Relaxed surfaces of Zr4GaC3 (P63/mmc)

Miller indices refer to the conventional cell with roughly a = 3.3 Å, c = 25.0 Å. A slab's termination, or an adsorbate's site, needn't be the most stable one. Unless it was free, the lattice is the bulk crystal's, which may come from another functional.

A (0001) slab (6 C, 2 Ga and 8 Zr atoms), relaxed in RPBE with the first 8 atoms held:
16
Lattice="3.3654 0 0 -1.6827 2.9145 0 0 0 37.795" pbc="T T F"
Ga 1.683 0.972 6.31
Zr 0 0 8.568
C 0 1.943 9.747
Zr 1.683 0.972 11.214
C 0 0 12.529
Zr 0 1.943 13.845
C 1.683 0.972 15.325
Zr 0 0 16.487
Ga 0 1.943 18.813
Zr 0 0 21.141
C 1.683 0.972 22.298
Zr 0 1.943 23.78
C 0 0 25.091
Zr 1.683 0.972 26.399
C 0 1.943 27.913
Zr 0 0 29.019

A (0001) slab with H added as an adsorbate (24 C, 8 Ga, 1 H and 32 Zr atoms), relaxed in RPBE with the first 32 atoms held:
65
Lattice="6.7308 0 0 -3.3654 5.8291 0 0 0 37.795" pbc="T T F"
Ga 1.683 0.972 6.31
Ga 5.048 0.972 6.31
Ga 0 3.886 6.31
Ga 3.365 3.886 6.31
Zr 0 0 8.568
Zr 3.365 0 8.568
Zr -1.683 2.915 8.568
Zr 1.683 2.915 8.568
C 0 1.943 9.747
C 3.365 1.943 9.747
C -1.683 4.858 9.747
C 1.683 4.858 9.747
Zr 1.683 0.972 11.214
Zr 5.048 0.972 11.214
Zr 0 3.886 11.214
Zr 3.365 3.886 11.214
C 0 0 12.529
C 3.365 0 12.529
C -1.683 2.915 12.529
C 1.683 2.915 12.529
Zr 0 1.943 13.845
Zr 3.365 1.943 13.845
Zr -1.683 4.858 13.845
Zr 1.683 4.858 13.845
C 1.683 0.972 15.325
C 5.048 0.972 15.325
C 0 3.886 15.325
C 3.365 3.886 15.325
Zr 0 0 16.487
Zr 3.365 0 16.487
Zr -1.683 2.915 16.487
Zr 1.683 2.915 16.487
Ga 0.002 1.942 18.804
Ga 3.378 1.942 18.805
Ga -1.676 4.847 18.805
Ga 1.688 4.854 18.804
Zr -1.67 2.907 21.124
Zr 1.697 2.907 21.122
Zr -3.352 5.821 21.122
Zr 0.013 5.822 21.125
C 1.695 0.964 22.283
C 5.062 0.964 22.284
C 0.014 3.878 22.284
C 3.378 3.879 22.283
Zr 0.013 1.935 23.764
Zr 3.378 1.935 23.769
Zr -1.67 4.85 23.769
Zr 1.696 4.85 23.768
C -1.67 2.907 25.076
C 1.697 2.907 25.075
C -3.352 5.82 25.075
C 0.013 5.821 25.085
Zr 1.685 0.97 26.393
Zr 5.072 0.97 26.393
Zr 0.013 3.867 26.393
Zr 3.379 3.878 26.389
C 0.014 1.935 27.883
C 3.379 1.929 27.894
C -1.664 4.852 27.894
C 1.691 4.852 27.894
Zr -1.68 2.913 29.014
Zr 1.708 2.913 29.014
Zr -3.351 5.808 29.014
Zr 0.013 5.821 28.999
H 3.381 3.877 30.043

A (0001) slab with H added as an adsorbate (24 C, 8 Ga, 1 H and 32 Zr atoms), relaxed in RPBE with the first 32 atoms held:
65
Lattice="6.7308 0 0 -3.3654 5.8291 0 0 0 37.795" pbc="T T F"
Ga 1.683 0.972 6.31
Ga 5.048 0.972 6.31
Ga 0 3.886 6.31
Ga 3.365 3.886 6.31
Zr 0 0 8.568
Zr 3.365 0 8.568
Zr -1.683 2.915 8.568
Zr 1.683 2.915 8.568
C 0 1.943 9.747
C 3.365 1.943 9.747
C -1.683 4.858 9.747
C 1.683 4.858 9.747
Zr 1.683 0.972 11.214
Zr 5.048 0.972 11.214
Zr 0 3.886 11.214
Zr 3.365 3.886 11.214
C 0 0 12.529
C 3.365 0 12.529
C -1.683 2.915 12.529
C 1.683 2.915 12.529
Zr 0 1.943 13.845
Zr 3.365 1.943 13.845
Zr -1.683 4.858 13.845
Zr 1.683 4.858 13.845
C 1.683 0.972 15.325
C 5.048 0.972 15.325
C 0 3.886 15.325
C 3.365 3.886 15.325
Zr 0 0 16.487
Zr 3.365 0 16.487
Zr -1.683 2.915 16.487
Zr 1.683 2.915 16.487
Ga 0 1.964 18.805
Ga 3.365 1.954 18.806
Ga -1.675 4.831 18.802
Ga 1.675 4.831 18.802
Zr 1.682 2.892 21.122
Zr 5.048 2.892 21.122
Zr 0 5.806 21.122
Zr 3.365 5.806 21.119
C 1.681 0.949 22.283
C 5.049 0.949 22.283
C 0 3.864 22.285
C 3.365 3.865 22.283
Zr 0 1.921 23.759
Zr 3.365 1.923 23.766
Zr -1.685 4.834 23.765
Zr 1.685 4.834 23.765
C 1.686 2.894 25.081
C 5.044 2.894 25.081
C 0 5.807 25.068
C 3.365 5.802 25.083
Zr 1.678 0.952 26.383
Zr 5.053 0.952 26.383
Zr 0 3.858 26.384
Zr 3.365 3.863 26.405
C 0 1.921 27.771
C 3.365 1.928 27.934
C -1.689 4.832 27.931
C 1.689 4.832 27.931
Zr 0 0.053 29.022
Zr -1.617 2.855 29.022
Zr 1.617 2.855 29.022
Zr 0 5.806 29.006
H 0 1.921 30.258

A (0001) slab (24 C, 8 Ga and 32 Zr atoms), relaxed in RPBE with the first 32 atoms held:
64
Lattice="6.7308 0 0 -3.3654 5.8291 0 0 0 37.795" pbc="T T F"
Ga 1.683 0.972 6.31
Ga 5.048 0.972 6.31
Ga 0 3.886 6.31
Ga 3.365 3.886 6.31
Zr 0 0 8.568
Zr 3.365 0 8.568
Zr -1.683 2.915 8.568
Zr 1.683 2.915 8.568
C 0 1.943 9.747
C 3.365 1.943 9.747
C -1.683 4.858 9.747
C 1.683 4.858 9.747
Zr 1.683 0.972 11.214
Zr 5.048 0.972 11.214
Zr 0 3.886 11.214
Zr 3.365 3.886 11.214
C 0 0 12.529
C 3.365 0 12.529
C -1.683 2.915 12.529
C 1.683 2.915 12.529
Zr 0 1.943 13.845
Zr 3.365 1.943 13.845
Zr -1.683 4.858 13.845
Zr 1.683 4.858 13.845
C 1.683 0.972 15.325
C 5.048 0.972 15.325
C 0 3.886 15.325
C 3.365 3.886 15.325
Zr 0 0 16.487
Zr 3.365 0 16.487
Zr -1.683 2.915 16.487
Zr 1.683 2.915 16.487
Ga 0 1.943 18.805
Ga 3.366 1.943 18.805
Ga -1.683 4.857 18.805
Ga 1.683 4.858 18.805
Zr 0 0 21.125
Zr 3.365 0 21.125
Zr -1.683 2.915 21.125
Zr 1.683 2.915 21.125
C 1.683 0.972 22.286
C 5.048 0.971 22.286
C 0 3.886 22.286
C 3.365 3.886 22.286
Zr 0 1.943 23.769
Zr 3.365 1.943 23.769
Zr -1.683 4.858 23.769
Zr 1.683 4.858 23.769
C 0 0 25.082
C 3.365 0 25.082
C -1.683 2.915 25.082
C 1.683 2.915 25.082
Zr 1.683 0.971 26.392
Zr 5.048 0.971 26.392
Zr 0 3.886 26.392
Zr 3.365 3.886 26.392
C 0 1.943 27.906
C 3.365 1.943 27.906
C -1.683 4.858 27.906
C 1.683 4.858 27.906
Zr 0 0 29.01
Zr 3.365 0 29.01
Zr -1.683 2.914 29.01
Zr 1.683 2.914 29.01
